Relaxed structures from a DFT study of a Si dangling bond (backed by two O and one Si) near the interface of SiO2 on Si(110)

They can include metastable forms and reference structures, such as a clean host or a free molecule. Learned potentials proposed many of the starting structures, and made any amorphous part.

A reaction's end (H7O73Si152, net moment 1 μB), relaxed in r2SCAN:
232
Lattice="10.8886 0 0 0 11.5491 0 -0.1241 0.8352 31.0585" pbc="T T T"
Si 1.525 4.091 0.538
Si 1.51 0.317 0.609
Si 7.933 2.157 0.622
Si 7.966 6.081 0.635
Si 2.867 6.042 0.679
Si 1.442 7.898 0.668
Si 2.731 9.868 0.7
Si 6.634 0.208 0.831
Si 2.915 2.199 0.769
Si 6.679 4.132 0.843
Si 8.077 9.926 0.803
Si 6.695 8.034 0.857
Si 9.508 2.196 2.429
Si 0.034 4.112 2.435
Si 9.525 6.037 2.445
Si 0.019 0.295 2.487
Si 0 7.956 2.546
Si 9.548 9.906 2.617
Si 4.074 6.038 2.695
Si 3.998 9.882 2.689
Si 5.352 0.246 2.761
Si 4.06 2.204 2.789
Si 5.406 4.117 2.777
Si 5.387 7.991 2.772
Si 8.188 2.191 4.445
Si 1.298 0.278 4.501
Si 1.292 4.123 4.472
Si 8.192 6.038 4.452
Si 1.302 7.96 4.525
Si 6.822 0.266 4.573
Si 2.64 2.202 4.615
Si 6.84 4.117 4.593
Si 2.658 6.04 4.554
Si 6.832 7.967 4.596
Si 2.64 9.893 4.575
Si 8.185 9.896 4.552
Si 10.857 0.27 6.45
Si 9.501 2.191 6.413
Si 10.851 4.121 6.421
Si 9.499 6.045 6.423
Si 5.427 0.271 6.474
Si 4.06 2.198 6.49
Si 5.435 4.118 6.484
Si 4.061 6.038 6.456
Si 5.427 7.965 6.488
Si 10.858 7.963 6.464
Si 4.058 9.893 6.466
Si 9.509 9.892 6.486
Si 8.137 2.192 8.347
Si 1.345 0.267 8.373
Si 6.774 0.268 8.399
Si 2.701 2.195 8.403
Si 1.337 4.118 8.351
Si 6.778 4.117 8.406
Si 2.706 6.04 8.381
Si 8.133 6.046 8.354
Si 1.347 7.964 8.38
Si 6.771 7.967 8.418
Si 2.707 9.891 8.399
Si 8.133 9.891 8.396
Si 4.054 2.192 10.327
Si 9.503 2.189 10.269
Si -0.029 4.121 10.274
Si 5.417 4.117 10.326
Si 4.059 6.042 10.31
Si 9.5 6.047 10.274
Si -0.017 7.966 10.305
Si 5.418 7.968 10.348
Si 4.056 9.89 10.337
Si 9.508 9.887 10.307
Si -0.023 11.813 10.298
Si 5.415 11.816 10.321
Si 2.678 2.191 12.234
Si 8.139 2.187 12.194
Si 1.328 4.125 12.204
Si 6.785 4.118 12.238
Si 2.696 6.045 12.226
Si 8.143 6.047 12.202
Si 1.333 7.969 12.245
Si 8.155 9.888 12.233
Si 1.328 11.807 12.236
Si 6.785 11.803 12.23
Si 6.782 7.976 12.275
Si 2.697 9.891 12.268
Si 4.066 2.174 14.129
Si 9.518 2.183 14.095
Si -0.031 4.116 14.125
Si 4.079 6.06 14.134
Si 9.497 6.053 14.12
Si 5.415 11.812 14.146
Si 5.409 4.105 14.154
Si -0.023 7.968 14.178
Si 5.414 7.985 14.212
Si 4.033 9.895 14.223
Si 9.495 9.882 14.169
Si -0.026 11.806 14.166
Si 8.207 2.187 16.026
Si 1.451 4.098 15.958
Si 8.075 6.045 15.991
Si 2.706 6.059 16.027
Si 2.762 2.155 16.069
Si 6.787 4.085 16.058
Si 1.288 7.959 16.146
Si 8.076 9.895 16.055
Si 1.315 11.838 16.113
Si 6.778 11.843 16.059
Si 6.702 7.979 16.198
Si 2.661 9.888 16.175
Si 9.498 5.928 17.818
Si 9.625 2.317 17.93
Si 0.167 4.178 17.86
Si 4.112 2.175 18.012
Si 5.454 4.099 18.01
Si 4.028 5.972 17.961
Si 10.665 7.957 18.009
Si 9.406 9.953 17.966
Si 5.447 11.789 18.002
Si -0.058 11.81 18.052
Si 5.271 7.932 18.162
Si 3.977 9.968 18.164
O 8.574 2.749 19.131
O 8.574 5.505 19.127
H 3.21 2.185 19.203
O 0.997 4.309 19.297
O 3.102 5.909 19.319
O 6.418 11.706 19.332
O 6.356 4.122 19.401
O 8.513 10.072 19.353
O 0.84 11.596 19.421
O 6.062 7.663 19.603
O 3.117 10.285 19.552
Si 7.944 4.128 19.711
Si 1.904 5.304 20.205
Si 0.277 7.91 20.291
Si 7.418 10.84 20.256
Si 1.759 10.657 20.371
O 1.044 6.552 20.769
O 1.067 9.247 20.776
Si 6.077 8.188 21.127
O 6.639 9.706 21.108
O 8.295 4.111 21.264
O 8.091 11.88 21.294
O 2.489 4.498 21.464
O 4.593 8.241 21.794
O 1.951 11.457 21.752
O 6.94 7.205 22.104
O 3.117 2.096 22.368
O 4.957 3.993 22.355
Si 3.365 3.687 22.523
Si 8.735 4.609 22.715
Si 7.712 0.843 22.781
O 6.619 2.025 22.768
O 9.174 6.18 22.763
Si 2.097 0.986 22.949
H 0.88 7.961 23.143
O 9.984 3.747 23.243
Si 8.083 7.276 23.269
O 0.726 1.71 23.421
Si 6.094 3.422 23.375
H 0.456 7.394 23.366
Si 4.42 8.356 23.403
O 8.395 8.871 23.432
O 9.048 1.298 23.538
O 7.379 4.386 23.594
O 7.028 11.185 23.577
O 3.168 9.285 23.784
Si 10.225 2.309 23.957
O 4.113 6.876 24.006
O 5.795 8.956 24.035
O 2.946 4.053 24.056
Si 7.216 9.725 24.193
O 2.705 11.796 24.26
H 0.34 9.289 24.638
O 0.773 10.145 24.669
O 5.356 3.268 24.82
O 7.836 6.847 24.832
Si 2.379 10.294 24.782
Si 3.912 3.798 25.343
Si 3.619 6.697 25.544
O 10.132 2.54 25.566
O 2.015 6.936 25.658
O 7.592 9.921 25.753
O 10.295 7.16 25.92
O 9.079 4.885 26.126
O 4.03 5.232 26.096
Si 8.814 6.48 26.075
H 6.692 0.711 26.282
O 3.274 2.683 26.306
O 2.868 10.038 26.308
O 4.374 7.852 26.372
Si 9.468 3.437 26.739
Si 0.811 7.029 26.726
Si 6.778 10.89 26.785
O 5.313 10.281 26.98
Si 4.075 9.281 27.075
O 8.13 2.796 27.401
O 8.132 7.043 27.424
O 1.377 1.302 27.57
Si 2.654 2.275 27.728
O 0.864 5.756 27.691
O 1.029 8.304 27.68
O 10.479 3.572 28
O 7.489 10.868 28.236
O 9.871 12.024 28.349
O 2.179 3.624 28.498
O 9.697 9.421 28.495
O 3.74 1.475 28.627
Si 0.793 4.45 28.615
O 3.853 8.893 28.634
O 7.38 4.95 28.703
Si 0.549 12.12 28.747
O 5.928 2.836 28.848
Si 7.451 3.351 28.766
Si 7.415 6.549 28.778
O 5.904 7.136 28.86
Si 0.371 9.177 28.851
O 1.123 10.613 28.923
Si 8.943 10.801 28.885
Si 4.758 7.987 29.633
Si 4.807 2.05 29.693
O 8.303 2.907 30.086
O 8.295 6.982 30.083
O 0.682 1.334 30.172
O 0.554 4.848 30.165
O 0.485 8.499 30.312
O 3.763 6.985 30.43
O 5.532 0.884 30.547
O 8.865 10.878 30.493
O 5.515 8.989 30.647
H 3.548 10.703 30.617
O 4.012 3.031 30.706
H 5.595 5.028 30.77

A reaction's end (H7O73Si152, net moment 1 μB), relaxed in r2SCAN:
232
Lattice="10.8886 0 0 0 11.5491 0 -0.1241 0.8352 31.0585" pbc="T T T"
Si 1.526 4.097 0.528
Si 1.506 0.316 0.607
Si 7.93 2.156 0.622
Si 7.963 6.08 0.634
Si 2.869 6.046 0.677
Si 1.441 7.898 0.666
Si 2.729 9.868 0.698
Si 6.632 0.206 0.83
Si 2.911 2.2 0.761
Si 6.676 4.131 0.842
Si 8.075 9.925 0.802
Si 6.692 8.034 0.852
Si 9.507 2.197 2.427
Si 0.033 4.113 2.428
Si 9.524 6.038 2.443
Si 0.018 0.296 2.486
Si -0.001 7.956 2.545
Si 9.547 9.906 2.615
Si 4.075 6.039 2.694
Si 3.997 9.882 2.687
Si 5.35 0.247 2.759
Si 4.056 2.205 2.783
Si 5.404 4.117 2.777
Si 5.387 7.992 2.77
Si 8.188 2.192 4.444
Si 1.297 0.279 4.5
Si 1.291 4.124 4.468
Si 8.192 6.039 4.451
Si 1.301 7.961 4.525
Si 6.821 0.268 4.571
Si 2.64 2.203 4.612
Si 6.839 4.118 4.592
Si 2.657 6.041 4.552
Si 6.832 7.968 4.593
Si 2.639 9.894 4.574
Si 8.185 9.897 4.551
Si 10.858 0.271 6.448
Si 9.502 2.192 6.412
Si 10.852 4.122 6.419
Si 9.499 6.047 6.422
Si 5.427 0.273 6.473
Si 4.06 2.2 6.488
Si 5.436 4.119 6.483
Si 4.061 6.039 6.454
Si 5.428 7.966 6.485
Si 10.858 7.965 6.466
Si 4.058 9.895 6.464
Si 9.509 9.894 6.485
Si 8.138 2.194 8.347
Si 1.339 4.12 8.348
Si 1.347 0.269 8.371
Si 6.775 0.27 8.398
Si 2.703 2.197 8.402
Si 6.779 4.119 8.405
Si 2.707 6.042 8.38
Si 8.134 6.048 8.354
Si 1.348 7.966 8.383
Si 6.772 7.969 8.416
Si 2.709 9.893 8.399
Si 8.134 9.893 8.396
Si 4.057 2.195 10.326
Si 9.505 2.192 10.269
Si -0.027 4.123 10.273
Si 5.419 4.12 10.326
Si 4.061 6.045 10.31
Si 9.503 6.049 10.274
Si -0.015 7.968 10.312
Si 5.421 7.97 10.346
Si 4.058 9.892 10.337
Si 9.511 9.89 10.306
Si -0.021 11.816 10.296
Si 5.417 11.817 10.321
Si 2.68 2.193 12.233
Si 8.143 2.189 12.194
Si 1.331 4.127 12.203
Si 6.789 4.121 12.238
Si 2.699 6.048 12.227
Si 8.147 6.05 12.203
Si 8.159 9.891 12.233
Si 1.33 11.81 12.234
Si 6.789 11.806 12.23
Si 1.336 7.971 12.255
Si 6.786 7.979 12.273
Si 2.699 9.894 12.268
Si 4.07 2.177 14.128
Si 9.52 2.186 14.097
Si -0.026 4.118 14.126
Si 4.083 6.063 14.133
Si 9.501 6.054 14.124
Si 5.42 11.816 14.146
Si 5.413 4.107 14.153
Si -0.019 7.971 14.192
Si 5.418 7.989 14.208
Si 4.038 9.898 14.221
Si 9.499 9.886 14.17
Si -0.021 11.81 14.165
Si 8.209 2.193 16.029
Si 1.458 4.1 15.958
Si 8.074 6.046 15.991
Si 2.716 6.059 16.029
Si 2.771 2.159 16.071
Si 6.784 4.089 16.061
Si 8.079 9.901 16.055
Si 1.324 11.842 16.109
Si 6.782 11.848 16.059
Si 1.302 7.962 16.158
Si 6.707 7.983 16.192
Si 2.672 9.893 16.177
Si 9.501 5.932 17.814
Si 9.631 2.322 17.931
Si 0.172 4.184 17.859
Si 4.119 2.176 18.017
Si 5.454 4.105 18.018
Si 4.029 5.979 17.968
Si 10.681 7.957 18.008
Si 9.418 9.956 17.959
Si -0.048 11.816 18.046
Si 5.457 11.792 18.005
Si 5.284 7.933 18.158
Si 3.991 9.969 18.165
O 8.583 2.755 19.135
O 8.589 5.511 19.133
H 3.212 2.183 19.206
O 1 4.325 19.296
O 3.088 5.943 19.319
O 6.433 11.704 19.332
O 6.366 4.131 19.402
O 8.534 10.079 19.353
O 0.859 11.604 19.408
O 6.093 7.659 19.589
O 3.129 10.28 19.551
Si 7.953 4.135 19.715
Si 1.899 5.323 20.21
Si 0.275 7.918 20.294
Si 7.433 10.839 20.256
Si 1.766 10.656 20.363
O 1.023 6.554 20.786
O 1.056 9.262 20.764
H 9.837 7.941 20.938
Si 6.107 8.175 21.116
O 6.658 9.697 21.101
O 8.295 4.116 21.269
O 8.097 11.878 21.3
O 2.5 4.51 21.458
O 1.959 11.455 21.744
O 4.623 8.213 21.781
O 6.978 7.194 22.088
O 3.104 2.099 22.366
O 4.958 3.98 22.356
Si 3.363 3.687 22.52
Si 8.738 4.593 22.727
Si 7.709 0.829 22.79
O 6.614 2.009 22.781
O 9.19 6.156 22.796
Si 2.096 0.977 22.946
O 9.983 3.718 23.242
Si 8.1 7.264 23.274
H 0.594 7.582 23.274
O 0.72 1.685 23.428
Si 6.09 3.41 23.381
Si 4.445 8.333 23.389
O 8.417 8.858 23.438
O 9.041 1.276 23.56
O 7.379 4.368 23.602
O 7.025 11.162 23.573
O 3.2 9.276 23.757
Si 10.222 2.288 23.967
O 4.122 6.859 23.997
O 5.819 8.923 24.027
O 2.94 4.053 24.051
Si 7.232 9.706 24.194
O 2.706 11.781 24.253
H 0.426 9.216 24.352
O 0.791 10.063 24.628
O 5.347 3.266 24.824
O 7.825 6.841 24.834
Si 2.391 10.267 24.752
Si 3.9 3.795 25.342
Si 3.613 6.693 25.532
O 10.135 2.53 25.574
O 2.009 6.952 25.624
O 7.599 9.91 25.755
O 10.288 7.148 25.911
O 9.07 4.875 26.121
O 4.01 5.229 26.096
Si 8.81 6.471 26.072
O 3.261 2.678 26.301
O 2.867 10.027 26.287
H 6.701 12.252 26.278
O 4.37 7.845 26.363
Si 9.468 3.434 26.74
Si 0.81 7.031 26.705
Si 6.78 10.881 26.78
O 5.312 10.276 26.963
Si 4.073 9.276 27.062
O 8.131 2.79 27.404
O 8.133 7.035 27.423
O 1.372 1.297 27.57
Si 2.649 2.268 27.726
O 0.889 5.745 27.656
O 1.026 8.292 27.678
O 10.477 3.58 28.001
O 7.484 10.857 28.236
O 9.866 12.016 28.346
O 2.179 3.616 28.501
O 9.694 9.411 28.496
O 3.738 1.469 28.622
Si 0.801 4.457 28.602
O 3.854 8.895 28.623
O 7.373 4.946 28.704
Si 0.544 12.112 28.745
O 5.928 2.829 28.846
Si 7.45 3.347 28.766
Si 7.412 6.545 28.777
Si 0.369 9.168 28.846
O 5.904 7.136 28.857
O 1.119 10.605 28.917
Si 8.939 10.792 28.883
Si 4.757 7.99 29.626
Si 4.805 2.044 29.69
O 8.301 2.906 30.087
O 0.563 4.87 30.149
O 8.292 6.978 30.082
O 0.675 1.325 30.171
O 0.485 8.495 30.31
O 3.761 6.991 30.426
O 5.529 0.88 30.546
O 8.862 10.873 30.491
O 5.514 8.991 30.642
H 3.545 10.702 30.614
O 4.011 3.026 30.702
H 5.591 5.027 30.771

A reaction's end (H7O73Si152, net moment 1 μB), relaxed in r2SCAN:
232
Lattice="10.8886 0 0 0 11.5491 0 -0.1241 0.8352 31.0585" pbc="T T T"
Si 1.528 4.102 0.529
Si 1.504 0.317 0.609
Si 7.929 2.158 0.621
Si 7.963 6.081 0.635
Si 2.871 6.05 0.678
Si 1.44 7.899 0.671
Si 2.728 9.869 0.7
Si 6.632 0.207 0.829
Si 2.909 2.201 0.759
Si 6.676 4.132 0.843
Si 8.075 9.925 0.806
Si 6.692 8.035 0.856
Si 9.508 2.199 2.426
Si 0.035 4.115 2.428
Si 9.525 6.039 2.443
Si 0.018 0.297 2.488
Si -0.001 7.957 2.549
Si 9.548 9.908 2.618
Si 4.076 6.041 2.695
Si 3.998 9.883 2.688
Si 5.35 0.249 2.759
Si 4.055 2.206 2.781
Si 5.405 4.118 2.777
Si 5.387 7.994 2.772
Si 8.19 2.194 4.443
Si 1.299 0.28 4.501
Si 1.293 4.125 4.468
Si 8.194 6.04 4.45
Si 1.304 7.962 4.527
Si 6.822 0.269 4.57
Si 2.642 2.204 4.611
Si 6.841 4.119 4.591
Si 2.659 6.041 4.553
Si 6.834 7.969 4.594
Si 2.642 9.896 4.575
Si 8.186 9.898 4.552
Si 10.86 0.272 6.449
Si 9.505 2.193 6.412
Si 10.855 4.123 6.419
Si 9.502 6.048 6.42
Si 5.431 0.274 6.473
Si 4.063 2.2 6.486
Si 5.439 4.12 6.483
Si 4.064 6.04 6.455
Si 5.431 7.967 6.487
Si 10.861 7.966 6.466
Si 4.062 9.896 6.465
Si 9.512 9.894 6.485
Si 8.142 2.195 8.347
Si 1.343 4.12 8.348
Si 1.35 0.269 8.37
Si 6.779 0.27 8.398
Si 2.707 2.197 8.399
Si 6.783 4.12 8.404
Si 2.711 6.042 8.381
Si 8.138 6.048 8.352
Si 1.352 7.967 8.383
Si 6.775 7.969 8.417
Si 2.713 9.893 8.399
Si 8.138 9.893 8.395
Si 4.061 2.194 10.321
Si 9.511 2.192 10.268
Si -0.021 4.124 10.273
Si 5.422 4.12 10.324
Si 4.064 6.045 10.311
Si 9.508 6.05 10.269
Si -0.009 7.969 10.311
Si 5.425 7.971 10.348
Si 4.062 9.892 10.338
Si 9.515 9.889 10.304
Si -0.016 11.815 10.294
Si 5.421 11.817 10.32
Si 2.686 2.192 12.226
Si 8.148 2.189 12.192
Si 1.338 4.127 12.202
Si 6.794 4.121 12.234
Si 2.705 6.049 12.23
Si 8.151 6.049 12.196
Si 8.162 9.89 12.23
Si 1.336 11.809 12.231
Si 6.795 11.805 12.228
Si 1.34 7.971 12.255
Si 6.79 7.977 12.276
Si 2.705 9.892 12.271
Si 4.081 2.177 14.114
Si 9.524 2.188 14.096
Si -0.022 4.116 14.123
Si 5.417 4.108 14.147
Si 9.505 6.049 14.112
Si 4.087 6.063 14.14
Si 5.426 11.814 14.144
Si -0.02 7.969 14.188
Si 5.429 7.986 14.219
Si 4.045 9.895 14.225
Si 9.504 9.888 14.165
Si -0.018 11.811 14.159
Si 8.212 2.196 16.028
Si 1.464 4.093 15.952
Si 8.078 6.038 15.974
Si 2.709 6.06 16.035
Si 8.088 9.908 16.049
Si 2.781 2.159 16.05
Si 6.78 4.087 16.06
Si 1.341 11.844 16.09
Si 6.785 11.851 16.061
Si 1.284 7.958 16.16
Si 6.724 7.982 16.207
Si 2.667 9.884 16.177
Si 9.499 5.852 17.79
Si 9.634 2.308 17.932
Si 0.193 4.145 17.862
Si 9.423 10.035 17.948
Si 4.11 2.174 18.003
Si 5.448 4.098 18.019
Si 4.023 5.981 17.976
Si 10.551 7.955 18.048
Si -0.009 11.844 18.028
Si 5.452 11.795 18.003
Si 5.289 7.93 18.16
Si 3.996 9.966 18.159
H 8.962 7.823 18.374
O 8.604 5.435 19.115
H 3.197 2.179 19.187
O 8.589 2.697 19.152
O 1.007 4.314 19.3
O 3.072 5.96 19.322
O 8.564 10.195 19.347
O 6.367 4.089 19.399
O 0.889 11.623 19.392
O 6.398 11.722 19.351
O 6.086 7.656 19.596
O 3.147 10.281 19.553
Si 7.952 4.08 19.719
Si 1.884 5.335 20.212
Si 0.215 7.923 20.327
Si 1.775 10.655 20.347
Si 7.429 10.88 20.263
O 1.054 9.256 20.709
O 0.985 6.557 20.772
H 9.829 7.981 21.062
Si 6.116 8.186 21.117
O 6.692 9.698 21.088
O 8.282 4.09 21.276
O 8.07 11.916 21.322
O 2.486 4.533 21.467
O 1.952 11.44 21.74
O 4.634 8.238 21.788
O 6.979 7.199 22.09
O 3.069 2.105 22.356
O 4.935 3.979 22.366
Si 3.338 3.691 22.523
Si 8.723 4.585 22.729
Si 7.682 0.835 22.819
O 6.581 2.008 22.819
O 9.182 6.146 22.794
Si 2.072 0.971 22.936
O 9.964 3.71 23.251
Si 8.101 7.261 23.275
O 0.69 1.667 23.414
Si 6.068 3.42 23.396
Si 4.449 8.339 23.395
O 8.421 8.855 23.448
O 9.009 1.278 23.6
O 7.36 4.375 23.602
O 7.007 11.151 23.58
O 3.211 9.284 23.771
Si 10.207 2.282 23.977
O 4.115 6.862 23.995
O 5.827 8.908 24.045
O 2.916 4.049 24.056
Si 7.234 9.699 24.204
O 2.681 11.781 24.247
H 0.361 9.213 24.645
O 0.783 10.074 24.606
O 5.329 3.289 24.842
O 7.827 6.838 24.837
Si 2.381 10.269 24.756
Si 3.875 3.803 25.349
Si 3.599 6.703 25.528
O 10.146 2.533 25.584
O 1.996 6.974 25.616
O 7.608 9.911 25.763
O 10.286 7.166 25.913
O 9.085 4.882 26.126
O 3.975 5.238 26.102
Si 8.811 6.475 26.074
H 6.712 0.706 26.284
O 3.244 2.68 26.307
O 2.852 10.027 26.293
O 4.36 7.848 26.365
Si 9.471 3.437 26.746
Si 0.807 7.029 26.708
Si 6.78 10.882 26.782
O 5.306 10.284 26.943
Si 4.068 9.282 27.06
O 8.129 2.797 27.401
O 8.134 7.037 27.426
O 1.364 1.293 27.578
O 0.891 5.733 27.642
Si 2.641 2.265 27.733
O 1.021 8.284 27.69
O 10.473 3.579 28.014
O 7.473 10.848 28.243
O 9.857 12.011 28.347
O 2.174 3.61 28.514
O 9.688 9.407 28.497
O 3.736 1.466 28.623
Si 0.799 4.457 28.606
O 3.86 8.907 28.624
O 7.366 4.949 28.703
O 5.925 2.827 28.843
Si 7.446 3.35 28.764
Si 7.41 6.548 28.778
Si 0.534 12.109 28.75
O 5.903 7.143 28.856
Si 0.362 9.165 28.855
O 1.111 10.602 28.922
Si 8.931 10.787 28.886
Si 4.758 7.997 29.626
Si 4.804 2.043 29.689
O 8.298 2.909 30.085
O 0.564 4.885 30.148
O 8.291 6.978 30.083
O 0.664 1.322 30.177
O 0.477 8.495 30.318
O 3.758 6.999 30.423
O 5.53 0.88 30.545
O 8.861 10.869 30.494
O 5.515 8.995 30.645
H 3.543 10.703 30.614
O 4.011 3.025 30.701
H 5.59 5.03 30.771

A reaction's end (H7O73Si152, net moment 1 μB), relaxed in r2SCAN:
232
Lattice="10.8886 0 0 0 11.5491 0 -0.1241 0.8352 31.0585" pbc="T T T"
Si 1.528 4.093 0.529
Si 1.509 0.314 0.607
Si 7.934 2.155 0.618
Si 7.968 6.078 0.634
Si 2.871 6.043 0.679
Si 1.442 7.896 0.671
Si 2.731 9.865 0.699
Si 6.637 0.205 0.829
Si 2.915 2.197 0.76
Si 6.68 4.129 0.841
Si 8.079 9.924 0.804
Si 6.698 8.032 0.856
Si 9.509 2.195 2.426
Si 0.036 4.11 2.429
Si 9.527 6.035 2.444
Si 0.021 0.294 2.487
Si 0.002 7.954 2.549
Si 9.55 9.904 2.618
Si 4.077 6.037 2.695
Si 4 9.88 2.687
Si 5.353 0.246 2.758
Si 4.058 2.203 2.783
Si 5.407 4.115 2.775
Si 5.389 7.99 2.771
Si 8.19 2.19 4.443
Si 1.3 0.277 4.501
Si 1.293 4.121 4.468
Si 8.194 6.036 4.451
Si 1.304 7.959 4.527
Si 6.823 0.266 4.571
Si 2.642 2.2 4.612
Si 6.841 4.115 4.591
Si 2.66 6.038 4.554
Si 6.834 7.965 4.595
Si 2.642 9.892 4.574
Si 8.186 9.895 4.552
Si 10.859 0.269 6.449
Si 9.503 2.19 6.412
Si 10.854 4.12 6.419
Si 9.5 6.044 6.422
Si 5.429 0.27 6.473
Si 4.061 2.197 6.488
Si 5.437 4.116 6.484
Si 4.063 6.036 6.456
Si 5.43 7.964 6.487
Si 10.859 7.962 6.465
Si 4.06 9.892 6.464
Si 9.51 9.891 6.486
Si 8.139 2.192 8.346
Si 1.339 4.117 8.349
Si 1.347 0.267 8.373
Si 6.777 0.267 8.397
Si 2.704 2.194 8.402
Si 6.78 4.116 8.406
Si 2.708 6.039 8.382
Si 8.135 6.044 8.354
Si 1.348 7.963 8.381
Si 6.773 7.966 8.417
Si 2.709 9.89 8.398
Si 8.136 9.89 8.397
Si 4.056 2.191 10.325
Si 9.505 2.189 10.269
Si -0.026 4.12 10.274
Si 5.419 4.116 10.327
Si 4.061 6.042 10.312
Si 9.503 6.046 10.274
Si -0.014 7.965 10.308
Si 5.421 7.968 10.347
Si 4.058 9.889 10.335
Si 9.511 9.887 10.309
Si -0.021 11.813 10.299
Si 5.417 11.815 10.318
Si 2.681 2.19 12.234
Si 8.142 2.187 12.194
Si 1.332 4.125 12.203
Si 6.786 4.118 12.239
Si 2.7 6.045 12.229
Si 8.145 6.046 12.202
Si 1.336 7.968 12.248
Si 8.158 9.888 12.236
Si 1.331 11.807 12.237
Si 6.788 11.803 12.227
Si 6.784 7.976 12.275
Si 2.699 9.891 12.265
Si 4.07 2.175 14.128
Si 9.523 2.185 14.094
Si -0.027 4.118 14.124
Si 4.08 6.06 14.14
Si 9.498 6.052 14.12
Si 5.419 11.812 14.142
Si 5.413 4.105 14.158
Si -0.021 7.966 14.182
Si 5.417 7.985 14.211
Si 4.035 9.893 14.219
Si 9.498 9.88 14.174
Si -0.024 11.806 14.168
Si 8.216 2.191 16.026
Si 1.452 4.1 15.96
Si 8.079 6.046 15.994
Si 2.708 6.061 16.036
Si 6.793 11.846 16.046
Si 2.763 2.158 16.066
Si 6.79 4.086 16.065
Si 8.082 9.892 16.064
Si 1.319 11.838 16.114
Si 1.283 7.957 16.155
Si 6.705 7.977 16.196
Si 2.658 9.884 16.167
Si 9.498 5.929 17.826
Si 9.633 2.313 17.934
Si 0.167 4.18 17.863
Si 4.114 2.174 18.005
Si 5.452 4.099 18.019
Si 4.024 5.973 17.976
Si 10.667 7.955 18.032
Si 9.409 9.955 17.981
Si 5.453 11.793 17.973
Si 3.994 9.972 18.137
Si -0.048 11.804 18.057
Si 5.275 7.932 18.159
O 8.574 2.744 19.129
O 8.569 5.5 19.129
H 3.215 2.169 19.2
O 0.992 4.318 19.302
O 3.093 5.918 19.333
O 6.406 11.7 19.314
O 6.356 4.114 19.41
O 8.525 10.102 19.373
O 0.845 11.571 19.426
O 3.163 10.325 19.531
O 6.072 7.676 19.6
Si 7.945 4.121 19.715
Si 1.9 5.301 20.221
Si 0.312 7.914 20.315
Si 7.404 10.857 20.257
Si 1.804 10.655 20.362
O 1.041 6.541 20.811
O 1.177 9.215 20.757
Si 6.082 8.195 21.125
O 6.64 9.714 21.112
O 8.304 4.102 21.267
O 8.036 11.928 21.288
O 2.485 4.473 21.464
O 2 11.464 21.736
O 4.598 8.238 21.791
H 10.073 10.764 21.981
O 6.945 7.209 22.101
O 3.127 2.094 22.419
O 4.948 4.013 22.374
Si 3.36 3.689 22.543
H 10.405 10.502 22.59
Si 8.743 4.614 22.714
Si 7.68 0.863 22.79
O 6.569 2.026 22.8
O 9.177 6.186 22.759
Si 2.088 0.977 22.95
O 9.999 3.765 23.246
Si 8.083 7.274 23.27
O 0.701 1.694 23.389
Si 6.084 3.441 23.393
Si 4.426 8.35 23.4
O 8.394 8.865 23.447
O 9.009 1.346 23.539
O 7.386 4.385 23.593
O 7.034 11.183 23.583
O 3.176 9.277 23.786
Si 10.219 2.319 23.949
O 4.124 6.869 24.009
O 5.798 8.954 24.033
O 2.933 4.071 24.069
Si 7.217 9.723 24.198
O 2.638 11.767 24.274
O 0.756 10.041 24.659
O 5.351 3.31 24.843
O 7.832 6.835 24.831
H 0.343 9.182 24.768
Si 2.355 10.254 24.784
Si 3.896 3.814 25.358
Si 3.611 6.707 25.542
O 10.145 2.541 25.562
O 2.007 6.971 25.632
O 7.583 9.919 25.761
O 10.293 7.167 25.912
O 9.09 4.885 26.127
O 3.994 5.245 26.119
Si 8.816 6.477 26.071
H 6.693 0.714 26.288
O 3.267 2.682 26.307
O 2.847 10.019 26.314
O 4.373 7.856 26.373
Si 9.476 3.435 26.735
Si 0.811 7.024 26.716
Si 6.77 10.892 26.789
O 5.297 10.295 26.973
Si 4.068 9.282 27.077
O 8.135 2.795 27.395
O 8.136 7.039 27.422
O 1.377 1.291 27.571
Si 2.653 2.264 27.729
O 0.886 5.73 27.65
O 1.019 8.282 27.694
O 10.482 3.567 28.002
O 7.479 10.861 28.241
O 9.867 12.015 28.344
O 2.182 3.609 28.508
O 9.689 9.412 28.496
O 3.744 1.464 28.623
Si 0.801 4.446 28.605
O 3.855 8.894 28.636
O 7.375 4.947 28.698
Si 0.544 12.11 28.746
O 5.932 2.827 28.842
Si 7.453 3.348 28.76
Si 7.416 6.546 28.776
O 5.907 7.137 28.858
Si 0.362 9.166 28.857
O 1.116 10.601 28.921
Si 8.937 10.794 28.885
Si 4.761 7.987 29.633
Si 4.811 2.042 29.689
O 8.304 2.907 30.082
O 0.563 4.868 30.149
O 8.296 6.976 30.081
O 0.676 1.323 30.172
O 0.474 8.496 30.321
O 3.766 6.986 30.43
O 5.536 0.878 30.544
O 8.865 10.875 30.493
O 5.519 8.989 30.647
H 3.547 10.699 30.614
O 4.016 3.023 30.701
H 5.596 5.026 30.769
